Relaxed structures from a DFT study of pyridine adsorbed on fluorinated wurtzite ZnO(10-10), with 11.9 F per nm²

They can include metastable forms and reference structures, such as a clean host or a free molecule. Learned potentials proposed many of the starting structures, and made any amorphous part.

A slab (C5F32H5NO48Zn64), relaxed in r2SCAN+rVV10 with the first 72 atoms held:
155
Lattice="12.9027 0 0 0 10.3924 0 0 0 34" pbc="T T F"
F 0.228 5.084 5
F 6.679 5.086 5.002
F 0.231 10.291 5
F 6.679 10.28 5.001
F 3.348 4.795 5.56
F 9.8 4.792 5.567
F 3.35 9.99 5.565
F 9.803 9.985 5.575
Zn 5.143 0.086 6.165
Zn 11.598 0.092 6.163
Zn 5.142 5.278 6.165
Zn 11.596 5.282 6.166
Zn 1.609 5.006 6.352
Zn 8.059 5.004 6.354
Zn 1.609 10.204 6.354
Zn 8.057 10.197 6.355
O 4.894 1.881 6.752
O 11.345 1.885 6.753
O 4.891 7.072 6.755
O 11.343 7.074 6.755
F 1.657 1.815 6.924
F 8.106 1.809 6.923
F 1.655 7.01 6.924
F 8.105 7.008 6.924
Zn 6.365 2.623 7.646
Zn 12.816 2.628 7.646
O 0.067 4.546 7.565
O 6.515 4.541 7.564
Zn 6.362 7.818 7.645
Zn 12.815 7.821 7.645
O 0.065 9.74 7.562
O 6.511 9.736 7.564
Zn 3.394 2.386 7.68
Zn 9.843 2.387 7.68
Zn 3.392 7.582 7.68
Zn 9.842 7.583 7.68
F 2.96 4.326 7.984
F 9.396 4.321 7.989
F 2.952 9.521 7.987
F 9.393 9.515 7.994
Zn 0.012 5.168 9.414
Zn 6.463 5.165 9.413
Zn 0.011 10.362 9.412
Zn 6.462 10.361 9.413
O 0.015 1.943 9.505
O 6.466 1.941 9.506
O 0.015 7.141 9.506
O 6.466 7.138 9.506
O 3.229 1.921 9.574
O 9.68 1.92 9.573
O 3.228 7.118 9.574
O 9.68 7.115 9.574
Zn 3.212 5.186 9.766
Zn 9.664 5.185 9.766
Zn 3.213 10.382 9.767
Zn 9.664 10.382 9.767
Zn 1.595 2.583 10.441
Zn 4.875 2.57 10.447
Zn 8.046 2.583 10.441
Zn 11.327 2.569 10.447
Zn 1.595 7.781 10.441
Zn 4.876 7.765 10.447
Zn 8.047 7.78 10.441
Zn 11.326 7.766 10.447
O 1.552 4.545 10.519
O 4.884 4.542 10.481
O 8.002 4.544 10.52
O 11.336 4.541 10.481
O 1.551 9.742 10.519
O 4.884 9.737 10.481
O 8.002 9.741 10.52
O 11.336 9.738 10.481
O 4.874 1.948 12.343
O 11.328 1.947 12.341
O 1.549 1.962 12.311
O 7.999 1.953 12.308
Zn 11.339 5.181 12.349
O 8.071 7.148 12.291
O 11.364 7.149 12.312
O 1.575 7.16 12.316
Zn 4.89 10.366 12.344
Zn 1.556 5.196 12.376
Zn 4.906 5.177 12.351
Zn 8.007 5.192 12.385
O 4.912 7.158 12.36
Zn 1.555 10.389 12.37
Zn 8.012 10.383 12.375
Zn 11.331 10.362 12.351
Zn 3.209 2.632 13.045
Zn 9.657 2.616 13.048
Zn 3.233 7.766 13.102
Zn 9.698 7.771 13.103
O 9.678 4.55 13.233
O 3.227 4.567 13.225
O 3.22 9.718 13.207
O 9.666 9.723 13.226
O 6.449 4.544 13.337
O 12.9 4.543 13.333
O 6.444 9.727 13.334
O 12.9 9.745 13.335
Zn 0.001 2.574 13.408
Zn 6.459 2.587 13.407
Zn 0.013 7.769 13.393
Zn 6.523 7.755 13.406
F 2.934 1.781 14.83
F 9.426 1.772 14.838
F 2.953 6.975 14.926
F 10.014 6.985 14.893
Zn 3.397 5.032 15.127
Zn 9.82 4.994 15.134
O 6.984 7.033 15.11
Zn 3.333 10.203 15.068
Zn 9.798 10.205 15.11
Zn 6.322 0.002 15.168
Zn 12.755 0.032 15.184
O 6.51 1.93 15.239
Zn 12.775 5.216 15.187
Zn 6.37 5.268 15.228
O 0.026 7.137 15.233
O 0.035 1.953 15.261
F 1.653 4.431 15.891
F 8.129 4.35 15.916
F 1.617 9.671 15.921
O 4.894 4.451 16.028
F 8.068 9.756 15.983
O 11.315 4.469 16.097
O 11.278 9.701 16.072
O 4.799 9.87 16.121
Zn 1.582 2.43 16.435
Zn 8.044 2.374 16.452
Zn 1.441 7.653 16.46
Zn 11.389 7.843 16.522
Zn 5.116 2.635 16.559
Zn 11.559 2.667 16.645
Zn 7.858 7.761 16.597
F 3.317 2.238 17.265
F 9.774 2.163 17.291
F 9.588 7.539 17.343
F 3.044 7.608 17.486
Zn 4.645 8.743 17.636
F 6.625 2.401 17.812
F 0.213 2.458 17.83
F 12.901 7.74 17.785
F 6.42 8.034 17.885
H 2.055 9.234 18.971
N 3.989 9.951 19.095
H 5.854 0.434 19.284
C 2.67 10.048 19.336
C 4.802 0.538 19.522
C 2.122 0.737 20
H 1.052 0.789 20.144
C 4.327 1.644 20.202
C 2.964 1.751 20.438
H 5.021 2.416 20.507
H 2.559 2.619 20.942

A slab (C5F32H5NO48Zn64), relaxed in r2SCAN+rVV10 with the first 72 atoms held:
155
Lattice="12.9027 0 0 0 10.3924 0 0 0 34" pbc="T T F"
F 0.228 5.084 5
F 6.679 5.086 5.002
F 0.231 10.291 5
F 6.679 10.28 5.001
F 3.348 4.795 5.56
F 9.8 4.792 5.567
F 3.35 9.99 5.565
F 9.803 9.985 5.575
Zn 5.143 0.086 6.165
Zn 11.598 0.092 6.163
Zn 5.142 5.278 6.165
Zn 11.596 5.282 6.166
Zn 1.609 5.006 6.352
Zn 8.059 5.004 6.354
Zn 1.609 10.204 6.354
Zn 8.057 10.197 6.355
O 4.894 1.881 6.752
O 11.345 1.885 6.753
O 4.891 7.072 6.755
O 11.343 7.074 6.755
F 1.657 1.815 6.924
F 8.106 1.809 6.923
F 1.655 7.01 6.924
F 8.105 7.008 6.924
Zn 6.365 2.623 7.646
Zn 12.816 2.628 7.646
O 0.067 4.546 7.565
O 6.515 4.541 7.564
Zn 6.362 7.818 7.645
Zn 12.815 7.821 7.645
O 0.065 9.74 7.562
O 6.511 9.736 7.564
Zn 3.394 2.386 7.68
Zn 9.843 2.387 7.68
Zn 3.392 7.582 7.68
Zn 9.842 7.583 7.68
F 2.96 4.326 7.984
F 9.396 4.321 7.989
F 2.952 9.521 7.987
F 9.393 9.515 7.994
Zn 0.012 5.168 9.414
Zn 6.463 5.165 9.413
Zn 0.011 10.362 9.412
Zn 6.462 10.361 9.413
O 0.015 1.943 9.505
O 6.466 1.941 9.506
O 0.015 7.141 9.506
O 6.466 7.138 9.506
O 3.229 1.921 9.574
O 9.68 1.92 9.573
O 3.228 7.118 9.574
O 9.68 7.115 9.574
Zn 3.212 5.186 9.766
Zn 9.664 5.185 9.766
Zn 3.213 10.382 9.767
Zn 9.664 10.382 9.767
Zn 1.595 2.583 10.441
Zn 4.875 2.57 10.447
Zn 8.046 2.583 10.441
Zn 11.327 2.569 10.447
Zn 1.595 7.781 10.441
Zn 4.876 7.765 10.447
Zn 8.047 7.78 10.441
Zn 11.326 7.766 10.447
O 1.552 4.545 10.519
O 4.884 4.542 10.481
O 8.002 4.544 10.52
O 11.336 4.541 10.481
O 1.551 9.742 10.519
O 4.884 9.737 10.481
O 8.002 9.741 10.52
O 11.336 9.738 10.481
O 4.878 1.947 12.341
O 11.327 1.948 12.343
O 1.549 1.954 12.308
O 8.002 1.962 12.311
Zn 4.891 5.182 12.349
O 1.621 7.149 12.29
O 4.915 7.149 12.313
O 8.028 7.16 12.317
Zn 11.342 10.366 12.345
Zn 1.558 5.192 12.385
Zn 8.009 5.196 12.376
Zn 11.358 5.178 12.351
O 11.364 7.158 12.36
Zn 1.563 10.384 12.374
Zn 4.881 10.362 12.35
Zn 8.007 10.389 12.371
Zn 3.207 2.616 13.046
Zn 9.662 2.632 13.046
Zn 3.248 7.771 13.103
Zn 9.685 7.765 13.105
O 3.228 4.55 13.232
O 9.68 4.567 13.226
O 3.215 9.724 13.225
O 9.672 9.719 13.207
O -0.001 4.544 13.336
O 6.45 4.544 13.334
O 6.449 9.746 13.335
O 12.898 9.729 13.332
Zn 0.009 2.588 13.407
Zn 6.454 2.575 13.409
Zn 0.072 7.757 13.405
Zn 6.466 7.769 13.394
F 2.973 1.772 14.837
F 9.391 1.782 14.832
F 3.565 6.986 14.893
F 9.41 6.977 14.932
Zn 3.375 4.994 15.133
Zn 9.851 5.033 15.126
O 0.536 7.035 15.108
Zn 3.349 10.205 15.109
Zn 9.787 10.202 15.068
Zn 6.306 0.034 15.184
Zn 12.776 0.003 15.166
O 0.06 1.931 15.24
Zn 6.329 5.218 15.189
Zn 12.826 5.27 15.227
O 6.483 7.139 15.234
O 6.492 1.954 15.261
F 1.682 4.351 15.913
F 8.109 4.429 15.892
F 8.071 9.676 15.924
O 11.349 4.456 16.03
F 1.619 9.757 15.984
O 4.869 4.469 16.098
O 4.829 9.701 16.071
O 11.255 9.856 16.113
Zn 1.6 2.376 16.449
Zn 8.041 2.429 16.436
Zn 7.894 7.658 16.465
Zn 4.941 7.844 16.522
Zn 11.575 2.641 16.563
Zn 5.115 2.668 16.646
Zn 1.414 7.76 16.594
F 3.33 2.164 17.289
F 9.777 2.239 17.267
F 3.141 7.539 17.344
F 9.492 7.622 17.498
Zn 11.107 8.735 17.631
F 0.185 2.411 17.812
F 6.672 2.456 17.83
F 6.448 7.739 17.788
F 12.88 8.026 17.886
H 8.543 9.314 18.99
N 10.502 9.96 19.098
H 12.4 0.37 19.271
C 9.191 10.102 19.356
C 11.356 0.512 19.522
C 8.692 0.803 20.038
H 7.626 0.893 20.196
C 10.931 1.63 20.217
C 9.575 1.782 20.472
H 11.656 2.373 20.519
H 9.207 2.659 20.989

A slab (C5F32H5NO48Zn64), relaxed in r2SCAN+rVV10 with the first 72 atoms held:
155
Lattice="12.9027 0 0 0 10.3924 0 0 0 34" pbc="T T F"
F 0.228 5.084 5
F 6.679 5.086 5.002
F 0.231 10.291 5
F 6.679 10.28 5.001
F 3.348 4.795 5.56
F 9.8 4.792 5.567
F 3.35 9.99 5.565
F 9.803 9.985 5.575
Zn 5.143 0.086 6.165
Zn 11.598 0.092 6.163
Zn 5.142 5.278 6.165
Zn 11.596 5.282 6.166
Zn 1.609 5.006 6.352
Zn 8.059 5.004 6.354
Zn 1.609 10.204 6.354
Zn 8.057 10.197 6.355
O 4.894 1.881 6.752
O 11.345 1.885 6.753
O 4.891 7.072 6.755
O 11.343 7.074 6.755
F 1.657 1.815 6.924
F 8.106 1.809 6.923
F 1.655 7.01 6.924
F 8.105 7.008 6.924
Zn 6.365 2.623 7.646
Zn 12.816 2.628 7.646
O 0.067 4.546 7.565
O 6.515 4.541 7.564
Zn 6.362 7.818 7.645
Zn 12.815 7.821 7.645
O 0.065 9.74 7.562
O 6.511 9.736 7.564
Zn 3.394 2.386 7.68
Zn 9.843 2.387 7.68
Zn 3.392 7.582 7.68
Zn 9.842 7.583 7.68
F 2.96 4.326 7.984
F 9.396 4.321 7.989
F 2.952 9.521 7.987
F 9.393 9.515 7.994
Zn 0.012 5.168 9.414
Zn 6.463 5.165 9.413
Zn 0.011 10.362 9.412
Zn 6.462 10.361 9.413
O 0.015 1.943 9.505
O 6.466 1.941 9.506
O 0.015 7.141 9.506
O 6.466 7.138 9.506
O 3.229 1.921 9.574
O 9.68 1.92 9.573
O 3.228 7.118 9.574
O 9.68 7.115 9.574
Zn 3.212 5.186 9.766
Zn 9.664 5.185 9.766
Zn 3.213 10.382 9.767
Zn 9.664 10.382 9.767
Zn 1.595 2.583 10.441
Zn 4.875 2.57 10.447
Zn 8.046 2.583 10.441
Zn 11.327 2.569 10.447
Zn 1.595 7.781 10.441
Zn 4.876 7.765 10.447
Zn 8.047 7.78 10.441
Zn 11.326 7.766 10.447
O 1.552 4.545 10.519
O 4.884 4.542 10.481
O 8.002 4.544 10.52
O 11.336 4.541 10.481
O 1.551 9.742 10.519
O 4.884 9.737 10.481
O 8.002 9.741 10.52
O 11.336 9.738 10.481
O 1.618 1.953 12.292
O 4.912 1.952 12.312
O 8.026 1.964 12.316
Zn 11.341 5.17 12.344
O 1.547 7.15 12.308
O 4.876 7.144 12.341
O 11.325 7.144 12.343
O 8 7.158 12.311
Zn 4.888 10.377 12.349
Zn 8.007 0 12.376
O 11.363 1.962 12.36
Zn 1.56 5.187 12.374
Zn 4.879 5.166 12.35
Zn 8.006 5.193 12.371
Zn 1.555 10.389 12.385
Zn 11.356 10.374 12.351
Zn 3.205 7.812 13.047
Zn 9.66 7.829 13.044
Zn 3.246 2.575 13.103
Zn 9.684 2.57 13.103
O 3.213 4.528 13.226
O 9.671 4.523 13.208
O 3.226 9.746 13.233
O 9.678 9.764 13.225
O 6.448 4.549 13.335
O 12.895 4.532 13.334
O 6.448 9.739 13.334
O 12.9 9.741 13.337
Zn 0.071 2.559 13.407
Zn 6.463 2.573 13.393
Zn 0.007 7.785 13.406
Zn 6.452 7.771 13.408
F 2.973 6.97 14.839
F 9.384 6.981 14.83
F 3.561 1.79 14.894
F 9.404 1.779 14.927
O 0.528 1.841 15.113
Zn 3.345 5.01 15.109
Zn 9.784 5.01 15.068
Zn 3.367 10.191 15.134
Zn 9.847 10.227 15.127
Zn 6.322 0.021 15.188
Zn 12.82 0.073 15.228
O 6.476 1.942 15.233
Zn 6.303 5.229 15.184
Zn 12.772 5.2 15.167
O 0.058 7.128 15.238
O 6.485 7.15 15.261
F 8.068 4.477 15.921
F 1.676 9.547 15.917
F 8.103 9.628 15.891
F 1.615 4.563 15.983
O 11.344 9.648 16.028
O 4.825 4.506 16.072
O 11.249 4.682 16.124
O 4.862 9.666 16.098
Zn 8.03 7.628 16.436
Zn 7.891 2.459 16.459
Zn 4.935 2.649 16.522
Zn 1.591 7.571 16.452
Zn 1.402 2.57 16.6
Zn 11.566 7.83 16.559
Zn 5.105 7.864 16.644
F 3.132 2.346 17.343
F 3.32 7.361 17.291
F 9.765 7.439 17.265
F 9.493 2.418 17.486
Zn 11.091 3.556 17.639
F 6.447 2.546 17.785
F 0.171 7.595 17.812
F 6.66 7.656 17.83
F 12.865 2.846 17.887
H 8.489 4.055 18.952
N 10.425 4.767 19.092
C 9.105 4.865 19.326
H 12.291 5.636 19.299
C 11.238 5.74 19.531
C 8.556 5.943 19.995
H 7.485 5.997 20.133
C 10.763 6.842 20.218
C 9.398 6.951 20.446
H 11.457 7.609 20.535
H 8.992 7.816 20.954
